Relaxed structures from a DFT study of a Si dangling bond (backed by two Si and one Ge, a model of the Pb1 centre) near the interface of SiO2 on Si0.75Ge0.25(001) strained to Si

They can include metastable forms and reference structures, such as a clean host or a free molecule. Learned potentials proposed many of the starting structures, and made any amorphous part.

A reaction's end (Ge20H7O69Si113, charge +1), relaxed in r2SCAN:
209
Lattice="10.8886 0 0 0 10.8886 0 0.5327 0.1803 30.2467" pbc="T T T"
O 8.33 2.71 0.246
O 2.819 8.197 0.154
Si 4.409 4.115 0.631
Si 1.662 7.101 0.592
Si 3.939 9.32 0.626
Si 1.286 1.279 0.706
Si 9.145 9.103 0.743
Si 7.253 1.565 0.757
Si 9.447 3.78 0.829
Si 7.455 7.377 0.754
Si 2.818 5.415 1.841
Si 5.585 8.204 1.937
Si 2.831 0.04 1.967
Si 5.686 2.768 2.048
Si 8.324 5.524 1.961
Si 0.099 8.203 1.96
Si 8.294 10.85 2.091
Si 0.051 2.609 2.172
Si 4.218 1.404 3.32
Si 1.505 4.072 3.312
Si 4.207 6.776 3.253
Si 1.473 9.553 3.337
Si 7.003 4.151 3.39
Si 9.703 6.806 3.369
Si 6.854 9.551 3.402
Si 9.617 1.279 3.513
Si 2.873 8.172 4.646
Si 2.879 2.76 4.703
Ge 5.536 5.446 4.735
Si 8.299 8.187 4.702
Si 8.314 2.757 4.772
Ge 0.141 5.41 4.753
Ge 0.127 10.819 4.834
Ge 5.51 10.91 4.783
Ge 1.523 1.394 6.142
Si 4.194 4.078 6.148
Ge 1.537 6.833 6.121
Ge 6.946 6.839 6.137
Si 4.155 9.5 6.134
Ge 6.932 1.41 6.168
Si 9.662 4.061 6.173
Si 9.612 9.476 6.182
Si 11.016 2.723 7.546
Si 5.55 2.756 7.542
Si 2.87 5.445 7.531
Si 8.302 5.43 7.516
Si 5.545 8.192 7.519
Si 11.005 8.152 7.523
Si 2.846 10.873 7.526
Si 8.293 10.885 7.536
Si 4.188 1.38 8.866
Si 9.639 1.369 8.905
Si 1.515 4.065 8.881
Si 6.946 4.083 8.896
Si 4.204 6.83 8.9
Si 9.651 6.792 8.875
Si 1.478 9.512 8.88
Si 6.917 9.534 8.885
Si 8.294 8.164 10.214
Si 2.88 2.737 10.263
Si 8.3 2.742 10.283
Ge 5.565 5.437 10.287
Ge 11.004 5.397 10.257
Si 2.851 8.199 10.266
Ge 5.527 10.908 10.263
Ge 10.993 10.859 10.286
Si 9.594 9.479 11.64
Ge 1.537 1.363 11.673
Ge 6.894 1.414 11.697
Si 4.207 4.066 11.693
Si 9.658 4.059 11.692
Ge 1.51 6.786 11.658
Ge 6.973 6.831 11.687
Si 4.166 9.565 11.673
Si 11.041 2.715 13.038
Si 10.936 8.1 12.987
Si 5.555 8.236 12.989
Si 8.222 10.825 12.993
Si 2.903 5.44 13.072
Si 8.333 5.423 13.079
Si 2.859 10.896 13.131
Si 5.529 2.775 13.151
Si 9.633 1.279 14.261
Si 1.42 9.413 14.303
Si 1.554 4.037 14.419
Si 4.266 6.893 14.371
Si 6.873 9.524 14.428
Si 6.956 4.148 14.482
Si 9.624 6.814 14.471
Si 4.186 1.412 14.556
Si 10.904 10.714 15.591
Si 8.301 2.618 15.683
Si 2.813 8.166 15.709
Ge 11.109 5.489 15.808
Ge 5.769 5.75 15.836
Si 8.257 8.209 15.8
Si 3.046 2.968 15.948
Ge 5.57 10.906 15.909
O 1.121 0.791 16.342
Si 10.185 3.526 16.676
Si 4.233 4.597 17.081
Si 3.958 9.61 17.12
Si 9.418 9.725 17.09
Si 7.289 1.114 17.181
Si 1.859 6.585 17.156
Si 0.863 1.94 17.438
O 2.337 2.603 17.455
Ge 6.933 7.178 17.504
O 3.046 5.586 17.668
O 8.382 10.88 17.66
H 3.037 10.533 17.837
O 5.066 3.969 18.331
O 10.006 8.933 18.402
O 6.837 1.988 18.481
H 9.357 3.779 18.487
H 10.13 3.877 18.544
O 1.123 7.19 18.468
Si 5.352 8.573 18.631
O 11.13 1.283 18.762
Si 6.355 3.4 19.108
O 7.63 4.441 19.083
O 9.607 6.382 19.175
Si 10.639 7.655 19.18
Si 8.013 6.028 19.373
O 5.954 9.875 19.452
O 4.78 7.543 19.777
Si 10.922 1.267 20.373
O 5.887 3.162 20.615
O 11.024 8.136 20.668
O 9.339 1.235 20.752
O 0.71 2.633 20.87
Si 5.646 10.45 20.947
O 0.698 10.784 20.929
O 4.666 0.843 20.972
O 7.73 6.294 20.951
O 3.291 3.033 21.208
Si 4.575 7.704 21.388
Si 4.738 2.389 21.457
O 1.595 5.001 21.629
Si 10.927 9.456 21.606
O 7.041 10.94 21.568
O 3.05 7.298 21.725
Si 1.815 3.385 21.784
O 4.928 9.245 21.768
O 9.348 9.744 21.84
Si 8.594 0.288 21.859
O 5.543 6.723 22.218
Si 7.028 6.126 22.42
Si 2.336 6.106 22.559
O 6.989 4.572 22.882
O 5.219 2.549 22.992
O 0.783 9.196 23
O 8.745 0.977 23.298
O 1.56 2.827 23.271
O 3.478 5.274 23.346
O 7.76 6.985 23.575
O 1.341 6.729 23.657
Si 6.206 3.517 23.848
H 1.981 3.235 24.036
Si 0.678 8.104 24.189
O 10.036 7.792 24.515
O 7.206 2.574 24.689
Si 8.084 1.215 24.75
O 5.333 4.378 24.902
Si 3.911 5.133 24.891
Si 8.601 7.239 24.94
O 7.173 10.809 25.143
O 2.735 4.208 25.528
O 1.401 8.671 25.494
O 4.026 6.584 25.573
O 8.736 5.829 25.739
O 9.31 1.437 25.776
O 7.944 8.374 25.897
O 5.426 8.836 25.947
H 2.855 10.64 26.13
Si 6.87 9.564 26.15
O 0.752 2.695 26.384
Si 4.532 7.675 26.663
Si 2.158 9.473 26.677
Si 2.027 3.576 26.84
Si 10.152 2.248 26.885
O 9.356 3.627 27.217
Si 8.97 5.206 27.22
O 3.244 8.42 27.304
O 3.114 2.633 27.569
O 6.92 10.193 27.648
O 5.283 4.17 27.651
O 1.623 4.8 27.804
O 5.394 6.851 27.769
O 1.08 9.976 27.777
O 10.179 6.05 27.924
O 5.37 1.462 27.967
O 7.599 5.381 28.048
O 10.351 1.215 28.124
Si 4.565 2.835 28.247
Si 6.018 5.461 28.33
Si 6.151 0.247 28.716
Si 0.578 5.548 28.78
Si 11.018 10.783 28.806
O 9.908 9.761 29.413
O 1.382 6.748 29.505
O 5.099 10.211 29.534
H 7.705 7.326 29.566
O 7.222 0.946 29.698
O 4.415 3.128 29.836
O 10.918 4.47 29.844
O 5.77 5.373 29.937
H 2.341 2.405 29.964
O 0.961 0.34 30.115

A reaction's end (Ge20H7O69Si113, charge +1), relaxed in r2SCAN:
209
Lattice="10.8886 0 0 0 10.8886 0 0.5327 0.1803 30.2467" pbc="T T T"
O 8.334 2.705 0.248
O 2.825 8.188 0.163
Si 4.41 4.106 0.632
Si 1.669 7.091 0.601
Si 3.939 9.312 0.646
Si 1.296 1.26 0.71
Si 9.148 9.095 0.749
Si 7.256 1.562 0.759
Si 9.456 3.77 0.833
Si 7.462 7.369 0.758
Si 2.826 5.408 1.849
Si 5.593 8.195 1.944
Si 2.836 0.032 1.984
Si 8.335 5.517 1.964
Si 0.104 8.196 1.964
Si 5.69 2.763 2.051
Si 8.298 10.844 2.092
Si 0.06 2.596 2.171
Si 4.229 1.398 3.329
Si 1.514 4.06 3.314
Si 4.217 6.768 3.259
Si 1.478 9.544 3.346
Si 7.011 4.144 3.391
Si 9.712 6.799 3.374
Si 6.864 9.544 3.407
Si 9.624 1.27 3.514
Si 2.89 2.755 4.71
Ge 5.549 5.44 4.74
Si 2.885 8.165 4.652
Si 8.311 8.182 4.708
Si 8.325 2.751 4.773
Ge 0.155 5.404 4.754
Ge 0.135 10.815 4.838
Ge 5.524 10.905 4.789
Ge 1.533 1.388 6.147
Ge 1.552 6.826 6.125
Ge 6.959 6.833 6.141
Si 4.169 9.493 6.137
Ge 6.949 1.405 6.171
Si 4.208 4.073 6.154
Si 9.677 4.054 6.172
Si 9.625 9.471 6.188
Si 5.567 2.752 7.544
Si 2.887 5.443 7.537
Si 8.32 5.424 7.515
Si 0.133 8.148 7.525
Si 5.56 8.188 7.524
Si 2.861 10.867 7.527
Si 8.313 10.884 7.542
Si 0.142 2.722 7.551
Si 4.204 1.375 8.863
Si 9.658 1.369 8.916
Si 1.532 4.064 8.886
Si 6.968 4.078 8.896
Si 4.222 6.826 8.908
Si 9.67 6.786 8.873
Si 1.496 9.507 8.883
Si 6.937 9.531 8.885
Si 8.317 8.16 10.209
Si 2.904 2.736 10.261
Si 8.317 2.744 10.294
Ge 5.593 5.434 10.287
Ge 11.023 5.4 10.262
Si 2.866 8.194 10.275
Ge 5.545 10.904 10.258
Ge 11.023 10.862 10.29
Si 9.62 9.475 11.63
Ge 1.569 1.367 11.68
Ge 6.9 1.411 11.699
Si 4.234 4.065 11.688
Si 9.68 4.065 11.7
Ge 1.528 6.781 11.674
Ge 6.999 6.831 11.686
Si 4.191 9.563 11.672
Si 11.072 2.721 13.038
Si 10.962 8.117 12.998
Si 5.57 8.225 12.987
Si 8.242 10.817 12.969
Si 2.934 5.425 13.072
Si 8.361 5.439 13.088
Si 2.909 10.907 13.136
Si 5.544 2.78 13.161
Si 9.635 1.285 14.219
Si 1.479 9.425 14.298
Si 1.583 4.045 14.421
Si 4.288 6.881 14.377
Si 6.893 9.522 14.408
Si 6.984 4.144 14.478
Si 9.664 6.824 14.487
Si 4.222 1.413 14.598
Si 10.906 10.709 15.525
Si 8.384 2.657 15.651
Si 2.846 8.164 15.719
Ge 11.14 5.464 15.789
Ge 5.77 5.715 15.846
Si 8.225 8.185 15.803
Ge 5.643 10.899 15.928
Si 3.031 2.95 15.995
O 0.986 0.828 16.405
Si 10.036 3.718 16.915
Si 9.442 9.695 17.018
Si 7.375 1.178 17.144
Si 4.231 4.578 17.114
Si 1.861 6.577 17.145
Si 3.993 9.626 17.114
Si 0.731 2.096 17.346
O 2.256 2.599 17.505
Ge 6.919 7.161 17.52
O 8.6 0.134 17.671
O 3.055 5.589 17.682
H 3.064 10.577 17.788
H 9.655 4.004 18.311
H 9.94 0.876 18.396
O 5.062 3.944 18.365
O 10.05 8.964 18.36
O 6.902 2.012 18.464
O 1.135 7.192 18.465
Si 5.357 8.58 18.643
O 10.813 1.272 18.729
Si 6.379 3.4 19.122
O 7.593 4.48 19.159
O 9.596 6.439 19.198
Si 10.653 7.676 19.157
Si 8.016 6.043 19.401
O 5.981 9.867 19.485
O 4.77 7.555 19.788
Si 10.862 1.319 20.442
O 5.919 3.09 20.621
O 11.044 8.187 20.64
O 0.786 2.66 20.679
O 9.309 1.317 20.868
O 0.669 10.834 20.908
O 4.63 0.815 20.995
O 7.741 6.339 20.984
Si 5.638 10.441 20.972
O 3.318 3.058 21.183
Si 4.571 7.699 21.397
Si 4.744 2.368 21.456
O 1.595 5.028 21.563
Si 10.915 9.482 21.589
O 7.015 10.972 21.612
Si 1.829 3.419 21.689
O 3.038 7.323 21.733
O 4.944 9.23 21.799
O 9.333 9.77 21.805
Si 8.562 0.297 21.926
O 5.518 6.692 22.222
Si 7.015 6.124 22.43
Si 2.304 6.125 22.534
O 6.981 4.563 22.881
O 5.199 2.541 22.997
O 0.762 9.238 22.987
O 1.465 2.817 23.138
O 3.418 5.273 23.338
O 8.741 0.93 23.38
O 1.274 6.745 23.601
O 7.718 6.981 23.606
Si 6.185 3.517 23.846
H 1.849 3.186 23.943
Si 0.644 8.125 24.164
O 9.996 7.844 24.486
O 7.179 2.574 24.697
Si 8.042 1.21 24.809
O 5.299 4.386 24.881
Si 3.867 5.123 24.878
Si 8.584 7.252 24.95
O 7.117 10.811 25.181
O 2.701 4.18 25.503
O 1.386 8.664 25.469
O 3.978 6.571 25.57
O 8.773 5.846 25.745
O 9.254 1.435 25.845
O 7.921 8.374 25.916
O 5.397 8.816 25.955
H 2.841 10.628 26.112
Si 6.834 9.55 26.176
O 0.728 2.677 26.38
Si 4.493 7.657 26.663
Si 2.133 9.467 26.662
Si 2.005 3.565 26.83
Si 10.134 2.253 26.922
O 9.358 3.645 27.24
Si 8.971 5.225 27.233
O 3.206 8.41 27.299
O 3.098 2.635 27.566
O 5.279 4.155 27.643
O 1.049 9.983 27.748
O 6.892 10.17 27.673
O 1.596 4.8 27.777
O 5.352 6.832 27.768
O 5.351 1.451 27.968
O 7.579 5.401 28.023
O 10.167 6.065 27.96
O 10.354 1.231 28.164
Si 4.551 2.828 28.246
Si 6.001 5.452 28.323
Si 6.134 0.246 28.732
Si 0.578 5.543 28.787
Si 11.017 10.779 28.814
O 9.908 9.757 29.417
O 1.4 6.732 29.508
H 7.708 7.318 29.57
O 5.084 10.219 29.557
O 7.215 0.954 29.695
O 4.407 3.126 29.834
O 10.931 4.454 29.846
O 5.771 5.361 29.932
H 2.347 2.383 29.963
O 0.988 0.309 30.113

A reaction's end (Ge20H7O69Si113, charge +1), relaxed in r2SCAN:
209
Lattice="10.8886 0 0 0 10.8886 0 0.5327 0.1803 30.2467" pbc="T T T"
O 8.329 2.707 0.249
O 2.819 8.195 0.156
Si 4.408 4.112 0.633
Si 1.661 7.099 0.594
Si 3.939 9.317 0.628
Si 1.286 1.275 0.707
Si 9.144 9.101 0.746
Si 7.253 1.562 0.76
Si 9.445 3.777 0.832
Si 7.455 7.375 0.757
Si 2.818 5.413 1.844
Si 5.584 8.201 1.939
Si 2.83 0.037 1.969
Si 8.324 5.521 1.964
Si 0.098 8.2 1.963
Si 5.685 2.765 2.05
Si 8.294 10.847 2.094
Si 0.052 2.606 2.173
Si 4.218 1.401 3.322
Si 1.504 4.069 3.314
Si 4.207 6.774 3.256
Si 1.472 9.551 3.339
Si 7.002 4.148 3.392
Si 9.702 6.803 3.371
Si 6.854 9.548 3.405
Si 9.617 1.276 3.515
Si 2.873 8.17 4.649
Si 2.879 2.758 4.706
Ge 5.535 5.443 4.738
Si 8.299 8.184 4.705
Si 8.313 2.754 4.775
Ge 0.141 5.408 4.755
Ge 0.127 10.816 4.836
Ge 5.509 10.908 4.785
Ge 1.522 1.391 6.144
Ge 1.537 6.831 6.123
Ge 6.946 6.836 6.139
Si 4.155 9.498 6.136
Ge 6.932 1.407 6.17
Si 4.193 4.076 6.151
Si 9.662 4.058 6.175
Si 9.611 9.473 6.185
Si 11.016 2.72 7.548
Si 5.549 2.754 7.544
Si 2.87 5.443 7.534
Si 8.301 5.427 7.519
Si 11.005 8.149 7.525
Si 5.544 8.19 7.521
Si 2.846 10.87 7.528
Si 8.293 10.882 7.539
Si 4.188 1.378 8.868
Si 9.638 1.366 8.908
Si 1.514 4.062 8.884
Si 6.946 4.08 8.899
Si 4.203 6.827 8.903
Si 9.65 6.789 8.877
Si 1.477 9.51 8.882
Si 6.916 9.531 8.888
Si 8.293 8.161 10.216
Si 2.88 2.734 10.265
Si 8.3 2.74 10.285
Ge 5.564 5.435 10.29
Ge 11.003 5.394 10.259
Si 2.85 8.196 10.269
Ge 5.527 10.905 10.266
Ge 10.993 10.857 10.288
Si 9.593 9.476 11.642
Ge 1.536 1.36 11.675
Ge 6.894 1.412 11.7
Si 4.206 4.064 11.696
Si 9.657 4.057 11.694
Ge 1.509 6.783 11.661
Ge 6.972 6.828 11.69
Si 4.165 9.563 11.676
Si 11.04 2.712 13.04
Si 10.936 8.098 12.989
Si 5.553 8.234 12.991
Si 8.222 10.822 12.996
Si 2.902 5.437 13.075
Si 8.332 5.421 13.081
Si 2.858 10.893 13.134
Si 5.528 2.773 13.153
Si 9.632 1.277 14.264
Si 1.419 9.41 14.305
Si 1.552 4.034 14.422
Si 4.265 6.89 14.374
Si 6.872 9.522 14.43
Si 6.955 4.145 14.485
Si 9.623 6.812 14.473
Si 4.185 1.409 14.559
Si 10.904 10.712 15.593
Si 8.301 2.616 15.686
Si 2.812 8.164 15.712
Ge 11.108 5.488 15.812
Ge 5.769 5.748 15.838
Si 8.257 8.207 15.802
Ge 5.569 10.904 15.912
Si 3.046 2.966 15.95
O 1.121 0.788 16.344
Si 10.185 3.524 16.678
Si 4.233 4.595 17.083
Si 3.958 9.608 17.124
Si 9.418 9.722 17.092
Si 7.289 1.112 17.184
Si 1.86 6.583 17.159
Si 0.862 1.938 17.439
O 2.338 2.6 17.458
Ge 6.933 7.176 17.506
O 3.046 5.583 17.671
O 8.381 10.877 17.662
H 3.036 10.531 17.841
O 5.067 3.965 18.332
O 10.006 8.931 18.403
O 6.837 1.985 18.484
H 9.365 3.772 18.51
O 1.123 7.187 18.471
H 10.138 3.868 18.563
Si 5.353 8.571 18.634
O 11.128 1.282 18.764
Si 6.356 3.398 19.11
O 7.63 4.439 19.084
O 9.606 6.381 19.178
Si 10.639 7.653 19.182
Si 8.013 6.025 19.374
O 5.955 9.874 19.453
O 4.784 7.541 19.782
Si 10.921 1.268 20.374
O 5.888 3.162 20.617
O 11.024 8.135 20.67
O 9.338 1.236 20.754
O 0.712 2.632 20.871
Si 5.645 10.45 20.948
O 0.696 10.783 20.93
O 4.665 0.843 20.972
O 7.727 6.291 20.952
O 3.291 3.033 21.209
Si 4.577 7.704 21.392
Si 4.738 2.389 21.458
O 1.596 5.001 21.63
Si 10.925 9.455 21.606
O 7.04 10.943 21.569
O 3.052 7.298 21.728
Si 1.815 3.385 21.785
O 4.928 9.246 21.77
O 9.345 9.744 21.839
Si 8.593 0.288 21.86
O 5.546 6.727 22.226
Si 7.03 6.125 22.423
Si 2.336 6.106 22.56
O 6.987 4.571 22.886
O 5.219 2.547 22.993
O 0.779 9.196 23.001
O 8.745 0.976 23.3
O 1.56 2.828 23.272
O 3.478 5.273 23.348
O 7.77 6.983 23.574
O 1.34 6.73 23.657
Si 6.205 3.515 23.85
H 1.979 3.238 24.038
Si 0.68 8.105 24.192
O 10.04 7.793 24.528
O 7.205 2.572 24.691
Si 8.084 1.213 24.752
O 5.33 4.374 24.905
Si 3.91 5.132 24.893
Si 8.603 7.237 24.944
O 7.173 10.806 25.145
O 2.732 4.209 25.531
O 1.411 8.676 25.49
O 4.027 6.582 25.576
O 8.737 5.826 25.741
O 9.31 1.435 25.777
O 7.94 8.37 25.899
O 5.424 8.835 25.95
H 2.861 10.642 26.145
Si 6.869 9.561 26.152
O 0.751 2.693 26.387
Si 4.532 7.673 26.667
Si 2.161 9.472 26.682
Si 2.027 3.574 26.843
Si 10.152 2.245 26.888
O 9.355 3.624 27.22
Si 8.971 5.204 27.222
O 3.243 8.416 27.309
O 3.115 2.63 27.568
O 6.92 10.191 27.65
O 5.285 4.168 27.654
O 1.625 4.795 27.81
O 5.396 6.849 27.772
O 1.077 9.971 27.778
O 10.181 6.046 27.925
O 5.371 1.46 27.97
O 10.351 1.211 28.126
O 7.6 5.38 28.051
Si 4.565 2.833 28.249
Si 6.019 5.459 28.332
Si 6.151 0.244 28.719
Si 0.579 5.545 28.783
Si 11.017 10.779 28.808
O 9.906 9.758 29.415
O 1.382 6.747 29.508
O 5.099 10.208 29.536
H 7.705 7.324 29.569
O 7.222 0.942 29.701
O 4.413 3.127 29.838
O 10.916 4.469 29.848
O 5.77 5.371 29.94
H 2.339 2.4 29.963
O 0.961 0.335 30.117

A reaction's end (Ge20H7O69Si113, charge +1), relaxed in HSE06:
209
Lattice="10.8886 0 0 0 10.8886 0 0.5327 0.1803 30.2467" pbc="T T T"
O 2.829 8.189 0.178
O 8.331 2.71 0.275
Si 4.416 4.122 0.643
Si 1.672 7.095 0.612
Si 3.947 9.312 0.648
Si 1.292 1.269 0.72
Si 7.256 1.562 0.775
Si 7.468 7.375 0.785
Si 9.157 9.102 0.764
Si 9.447 3.776 0.855
Si 2.832 5.418 1.86
Si 2.829 0.027 1.983
Si 8.329 5.52 1.987
Si 0.106 8.195 1.976
Si 5.593 8.2 1.955
Si 5.686 2.764 2.057
Si 8.3 10.847 2.104
Si 0.061 2.604 2.182
Si 4.218 1.399 3.326
Si 1.516 4.067 3.319
Si 4.216 6.776 3.268
Si 7.004 4.144 3.401
Si 9.71 6.803 3.383
Si 1.478 9.543 3.351
Si 6.863 9.547 3.413
Si 9.623 1.276 3.521
Si 2.886 2.757 4.71
Ge 5.541 5.442 4.745
Si 2.881 8.168 4.657
Si 8.307 8.184 4.709
Si 8.32 2.753 4.777
Ge 0.152 5.405 4.758
Ge 0.131 10.815 4.84
Ge 5.514 10.908 4.786
Ge 1.528 1.391 6.146
Ge 1.545 6.829 6.127
Ge 6.953 6.836 6.142
Si 4.161 9.497 6.138
Ge 6.938 1.406 6.17
Si 4.198 4.074 6.154
Si 9.67 4.055 6.174
Si 9.616 9.472 6.188
Si 0.132 2.72 7.549
Si 5.556 2.754 7.541
Si 2.877 5.441 7.534
Si 8.312 5.424 7.513
Si 11.011 8.149 7.523
Si 5.55 8.19 7.52
Si 2.852 10.868 7.526
Si 8.299 10.881 7.537
Si 4.192 1.379 8.859
Si 9.642 1.366 8.904
Si 1.521 4.063 8.88
Si 6.958 4.077 8.888
Si 4.209 6.828 8.898
Si 9.657 6.788 8.868
Si 1.484 9.508 8.876
Si 6.923 9.53 8.881
Si 8.301 8.159 10.202
Si 2.887 2.735 10.254
Si 8.306 2.74 10.278
Ge 5.577 5.432 10.273
Ge 11.01 5.399 10.252
Si 2.855 8.196 10.261
Ge 5.532 10.907 10.253
Ge 10.998 10.854 10.28
Si 9.599 9.467 11.629
Ge 1.538 1.365 11.661
Ge 6.899 1.408 11.691
Si 4.221 4.062 11.675
Si 9.663 4.059 11.681
Ge 1.517 6.786 11.659
Ge 6.979 6.828 11.674
Si 4.167 9.568 11.661
Si 11.046 2.719 13.024
Si 10.938 8.101 12.988
Si 5.557 8.235 12.968
Si 8.234 10.814 12.975
Si 5.532 2.773 13.14
Si 2.916 5.425 13.051
Si 8.34 5.425 13.065
Si 2.86 10.897 13.114
Si 9.626 1.284 14.228
Si 4.261 6.898 14.341
Si 1.421 9.428 14.294
Si 1.56 4.048 14.389
Si 6.877 9.516 14.405
Si 4.18 1.412 14.539
Si 6.978 4.129 14.462
Si 9.639 6.795 14.467
Si 10.902 10.745 15.565
Si 8.357 2.633 15.659
Si 2.802 8.157 15.684
Ge 11.098 5.426 15.781
Ge 5.764 5.735 15.791
Si 8.267 8.205 15.779
Si 3.02 2.957 15.929
Ge 5.562 10.893 15.877
O 1.08 0.836 16.335
Si 10.11 3.582 16.879
Si 4.198 4.61 17.032
Si 7.293 1.127 17.098
Si 1.818 6.573 17.105
Si 3.944 9.606 17.091
Si 9.415 9.746 17.054
Si 0.825 1.981 17.441
O 2.321 2.612 17.434
Ge 6.884 7.199 17.463
O 3.03 5.602 17.627
O 8.368 10.894 17.615
H 3.024 10.536 17.795
H 9.758 3.943 18.3
O 5.061 4.035 18.311
O 6.821 2.004 18.418
O 1.101 7.197 18.426
O 10.006 8.968 18.373
Si 5.314 8.581 18.631
H 8.462 3.982 18.696
O 11.177 1.269 18.783
Si 6.256 3.339 19.08
O 7.65 4.404 19.107
O 9.581 6.464 19.213
Si 10.656 7.71 19.156
Si 7.998 6.163 19.384
O 5.925 9.875 19.45
O 4.776 7.55 19.793
Si 10.925 1.29 20.376
O 5.841 3.15 20.593
O 11.061 8.195 20.634
O 9.337 1.244 20.747
O 0.68 2.662 20.893
Si 5.641 10.446 20.946
O 4.657 0.836 20.977
O 7.679 6.259 20.955
O 0.706 10.828 20.975
O 3.263 3.018 21.233
Si 4.568 7.715 21.4
Si 4.705 2.374 21.471
O 7.044 10.937 21.541
O 1.598 5.012 21.649
Si 10.938 9.485 21.606
O 3.05 7.303 21.741
Si 8.595 0.29 21.846
Si 1.789 3.396 21.803
O 4.927 9.252 21.779
O 9.353 9.751 21.824
O 5.54 6.745 22.239
Si 7.006 6.123 22.448
Si 2.335 6.117 22.577
O 6.954 4.568 22.89
O 5.217 2.538 22.987
O 0.774 9.2 23.002
O 8.725 0.966 23.291
O 1.537 2.846 23.291
O 3.473 5.287 23.365
O 7.772 6.966 23.583
O 1.337 6.743 23.666
Si 6.188 3.504 23.858
H 1.944 3.262 24.057
Si 0.672 8.116 24.195
O 10.033 7.801 24.518
Si 8.083 1.211 24.748
O 7.197 2.563 24.681
O 5.306 4.346 24.91
Si 3.9 5.13 24.908
Si 8.606 7.241 24.953
O 7.178 10.809 25.16
O 2.714 4.223 25.542
O 1.394 8.688 25.494
O 4.047 6.576 25.586
O 9.316 1.454 25.756
O 8.753 5.838 25.755
O 7.939 8.377 25.895
O 5.43 8.832 25.967
H 2.858 10.641 26.143
Si 6.87 9.566 26.166
O 0.755 2.691 26.404
Si 4.536 7.67 26.678
Si 2.156 9.473 26.684
Si 10.151 2.245 26.885
Si 2.026 3.576 26.858
O 9.357 3.625 27.216
Si 8.98 5.205 27.232
O 3.239 8.412 27.297
O 3.128 2.643 27.569
O 5.306 4.163 27.665
O 6.913 10.198 27.659
O 1.621 4.786 27.831
O 5.392 6.843 27.783
O 1.08 9.972 27.783
O 10.189 6.038 27.94
O 5.366 1.461 28
O 7.606 5.389 28.049
O 10.336 1.193 28.106
Si 4.572 2.841 28.263
Si 6.028 5.459 28.343
Si 6.153 0.247 28.74
Si 0.582 5.54 28.806
Si 11.015 10.778 28.809
O 9.919 9.754 29.432
O 1.394 6.733 29.529
H 7.724 7.315 29.598
O 5.113 10.207 29.562
O 7.226 0.946 29.714
O 4.405 3.152 29.843
O 10.911 4.473 29.87
O 5.784 5.371 29.947
H 2.379 2.389 29.993
O 0.958 0.359 30.106
